Relaxed structures: amorphous Si86Zr14 oxynitride with 56% N

A learned potential made each cell by melting and quenching, and DFT then relaxed it at 0 K.

A cell of the glass, with its volume free (N34O27Si34Zr5), relaxed in r2SCAN+rVV10:
100
Lattice="10.686 0 0 0 10.686 0 0 0 10.686" pbc="T T T"
N 6.676 1.065 0.108
Si 9.568 7.392 0.127
N 0.18 3.696 0.223
Si 7.491 5.541 0.219
O 5.812 9.069 0.18
O 9.121 5.825 0.259
Si 0.955 2.171 0.449
Si 4.752 5.126 0.523
N 9.533 10.248 0.564
Si 0.542 9.626 0.652
O 2.543 2.333 0.757
O 8.26 7.986 0.917
Si 5.936 10.478 0.998
Si 9.491 2.967 1.073
N 0.186 7.991 1.111
O 3.402 4.928 1.446
N 6.162 5.641 1.432
Zr 1.868 6.774 1.41
O 3.103 8.297 1.512
O 4.417 0.01 1.586
Si 8.628 9.336 1.723
N 10.604 1.784 1.766
N 1.591 10.472 1.835
N 8.316 3.701 1.941
Si 3.155 9.788 2.132
N 7.163 10.108 2.107
Si 0.697 0.81 2.954
Si 3.259 4.804 3.08
Si 5.964 6.216 3.121
N 1.725 5.505 3.18
Si 7.667 3.592 3.447
N 8.799 8.807 3.417
Si 7.118 9.191 3.547
O 4.436 5.815 3.568
N 5.957 7.898 3.586
O 6.687 2.237 3.677
O 3.579 3.327 3.653
O 3.49 9.519 3.734
O 1.325 2.03 3.883
N 7.057 5.244 4.023
N 0.258 10.367 4.175
Si 10.126 8.838 4.497
Si 4.878 9.006 4.474
N 6.177 10.167 4.575
Si 1.111 5.946 4.687
N 0.569 7.559 4.757
Si 6.322 1.159 4.865
N 8.55 3.558 4.933
Si 3.82 2.768 5.166
O 4.758 1.484 5.26
Si 0.944 2.712 5.306
N 0.48 4.425 5.55
Si 7.86 5.04 5.526
O 2.396 6.123 5.746
O 4.678 4.006 5.812
Si 0.176 0.013 5.896
N 10.423 1.686 6.011
N 4.328 8.584 6.015
Si 8.846 2.369 6.113
N 2.438 2.748 6.146
N 9.721 9.405 6.124
N 7.497 1.303 6.156
Zr 2.229 8.306 6.207
O 9.094 5.916 6.252
N 1.566 10.248 6.808
Si 10.071 4.734 6.928
Si 5.267 4.928 6.933
N 6.893 4.927 7.013
O 6.993 8.353 6.97
Zr 2.293 4.583 7.149
Si 5.488 8.942 7.231
N 9.019 3.454 7.479
O 5.652 10.551 7.545
Si 6.939 0.851 7.747
N 4.093 5.521 7.841
Zr 8.716 8.839 7.8
O 2.396 7.539 8.046
N 0.488 5.001 8.14
Si 7.534 3.801 8.245
N 6.541 2.382 8.415
N 4.905 8.185 8.609
N 8.187 0.01 8.671
Zr 2.086 0.207 8.72
Si 3.761 6.942 8.718
O 3.626 1.451 9.173
O 2.392 3.833 9.314
O 9.654 7.847 9.256
O 0.86 1.384 9.682
Si 0.909 4.647 9.748
N 7.291 4.164 9.908
O 6.954 6.779 9.863
O 1.46 9.535 9.99
Si 3.403 2.739 10.122
Si 6.339 2.668 10.122
Si 5.63 7.702 10.069
Si 8.411 0.609 10.286
O 1.439 6.04 10.34
N 4.305 6.548 10.332
O 8.955 2.112 10.418
N 4.862 3.488 10.56

A cell of the glass, with its volume free (N34O27Si34Zr5), relaxed in r2SCAN+rVV10:
100
Lattice="10.6182 0 0 0 10.6182 0 0 0 10.6182" pbc="T T T"
Zr 9.261 1.776 0.124
O 0.936 2.669 0.069
Si 1.002 4.356 0.249
O 3.215 0.235 0.321
Si 3.912 1.789 0.513
Si 7.038 4.015 0.459
Si 9.253 5.863 0.688
N 1.696 8.96 0.741
N 5.511 1.571 0.919
O 10.036 4.402 0.851
Si 0.028 8.461 0.913
O 5.493 4.44 1.003
N 7.597 5.617 1
N 7.985 2.91 1.247
N 5.299 7.371 1.491
O 1.781 4.74 1.613
N 10.186 6.961 1.634
Si 2.763 9.983 1.667
N 3.25 2.578 1.793
Si 6.087 5.861 1.781
O 9.905 9.399 2.001
Si 5.793 0.404 2.088
O 9.69 1.255 2.109
N 4.435 9.823 2.301
N 7.305 10.233 2.575
O 1.773 0.128 2.678
Si 2.21 3.588 2.693
Si 9.018 10.508 2.704
Zr 4.981 3.292 2.796
Si 4.673 8.253 2.911
Zr 9.379 3.266 3.01
N 5.685 5.334 3.272
N 0.952 2.697 3.447
O 9.557 5.183 3.439
Si 10.401 6.546 3.363
O 3.147 7.813 3.36
N 5.966 1.451 3.529
O 3.369 4.068 3.716
O 1.302 6.174 3.82
Si 1.777 1.24 3.895
Si 7.18 0.275 4.208
N 5.609 7.926 4.325
N 8.929 0.198 4.445
O 7.94 3.279 4.399
N 3.407 1.094 4.532
O 9.929 7.646 4.528
Si 2.493 6.938 4.619
Si 5.443 6.183 4.691
Si 5.022 1.339 5.002
N 1.166 0.464 5.358
N 3.852 6.158 5.391
N 6.028 10.512 5.43
Si 6.898 3.77 5.548
O 6.54 5.369 5.604
N 5.459 2.847 5.656
Si 5.32 8.984 5.695
Si 10.106 0.374 5.813
N 1.616 7.778 5.905
Si 2.846 0.318 5.958
Si 10.533 8.017 6.035
N 3.719 9.362 6.268
O 9.619 1.776 6.485
N 10.063 9.58 6.794
O 2.15 4.789 6.859
O 5.935 8.074 6.886
O 7.567 3.347 7.002
Si 3.572 5.564 7.001
N 3.768 1.206 7.101
Si 2.705 8.269 7.168
Si 9.126 2.989 7.435
N 9.878 7.277 7.44
N 9.995 4.478 7.47
Zr 5.122 2.587 7.766
N 4.817 4.695 7.795
O 3.365 6.957 7.841
N 7.532 6.045 7.887
O 1.215 2.682 8.014
Si 1.065 4.343 7.992
Si 9.221 5.878 8.107
Si 6.86 7.606 8.11
Si 9.516 8.764 8.27
O 6.121 0.769 8.48
N 2.39 9.287 8.497
Si 6.149 5.31 8.631
N 7.815 8.946 8.567
Zr 4.028 10.572 8.831
O 9.032 2.45 8.941
Si 1.743 2.027 9.379
N 5.806 6.864 9.361
Si 6.958 10.25 9.369
O 0.989 0.565 9.539
N 3.49 2.107 9.48
O 6.67 3.972 9.473
N 1.397 5.038 9.453
O 9.372 6.153 9.728
Si 1.299 9.566 9.746
N 10.362 8.854 9.803
N 5.544 9.482 10.004
O 8.055 0.251 10.365
Si 5.438 7.933 10.539

A cell of the glass, with its volume free (N34O25Si33Zr5), relaxed in r2SCAN+rVV10:
97
Lattice="10.6644 0 0 0 10.6644 0 0 0 10.6644" pbc="T T T"
N 8.059 7.803 0.173
Si 1.221 1.049 0.284
Si 0.536 3.968 0.631
N 5.681 8.035 0.569
N 1.722 5.189 0.695
O 0.002 7.831 0.721
Si 4.379 7.041 0.774
O 1.121 2.499 1.006
O 1.842 10.413 0.971
N 9.706 4.743 1.16
N 7.569 2.022 1.312
O 3.12 8.002 1.266
Si 7.124 8.197 1.539
O 7.331 9.75 1.841
O 4.714 5.896 1.895
Zr 1.243 6.982 1.968
Si 2.767 9.529 1.981
N 4.086 10.48 2.443
Zr 6.272 0.567 2.578
Si 8.435 2.445 2.733
O 10.08 2.415 2.882
Zr 8.861 5.638 2.927
N 7.249 7.195 2.93
O 2.044 1.625 3.124
N 1.619 8.843 3.058
O 7.993 3.941 3.274
O 2.716 5.595 3.366
Si 4.381 5.658 3.465
N 0.195 6.077 3.516
Si 3.521 0.997 3.575
N 4.922 1.916 3.672
N 7.753 1.378 3.887
Si 0.704 2.199 3.865
Si 6.271 7.788 4.2
O 6.233 9.5 4.223
Si 1.416 5.246 4.298
N 4.638 7.166 4.335
O 1.149 3.674 4.489
N 5.088 4.615 4.5
Si 5.5 3.083 4.654
Zr 1.228 9.853 4.764
N 0.264 1.068 5.043
N 3.036 0.424 5.088
O 8.821 5.616 5.162
Si 7.812 1.658 5.561
O 2.146 5.976 5.74
Si 3.599 7.159 5.694
N 7.014 7.824 5.759
N 2.772 8.622 5.831
O 6.452 2.609 5.886
Si 6.663 9.592 5.851
O 10.623 9.19 6.144
N 9.125 2.686 6.23
Si 3.686 10.115 6.22
Si 8.035 6.608 6.339
Si 9.145 4.395 6.383
N 7.615 0.206 6.453
Si 10.529 1.635 6.567
N 5.249 9.952 6.709
N 0.039 4.792 7.022
O 9.184 7.356 7.134
N 7.809 5.116 7.183
Si 1.317 5.916 7.336
N 1.253 2.276 7.423
N 3.85 7.13 7.415
Si 10.3 8.425 7.507
Si 2.55 8.442 7.568
O 10.074 0.583 7.723
N 2.699 10.186 7.732
O 3.95 1.931 7.947
N 1.122 7.546 7.867
Si 2.455 1.206 8.139
Zr 6.259 0.439 8.2
Si 0.807 3.732 8.225
N 5.235 4.497 8.29
N 2.091 4.887 8.454
Si 4.732 6.169 8.547
Si 6.887 4.959 8.579
N 6.377 6.636 8.825
Si 4.644 3.046 9.018
N 9.751 9.08 9.019
O 6.588 9.396 9.07
Si 9.562 0.149 9.183
O 8.141 1.038 9.375
O 9.581 6.263 9.5
N 5.891 2.047 9.573
O 2.191 1.293 9.7
N 10.56 3.706 9.66
N 7.76 4.04 9.771
Si 6.676 7.967 9.825
N 3.852 6.313 10.002
O 3.582 3.56 10.142
Si 9.285 4.774 10.144
Si 2.767 4.995 10.068
Si 9.595 7.773 10.193
Si 7.391 2.357 10.327
O 10.397 0.643 10.459
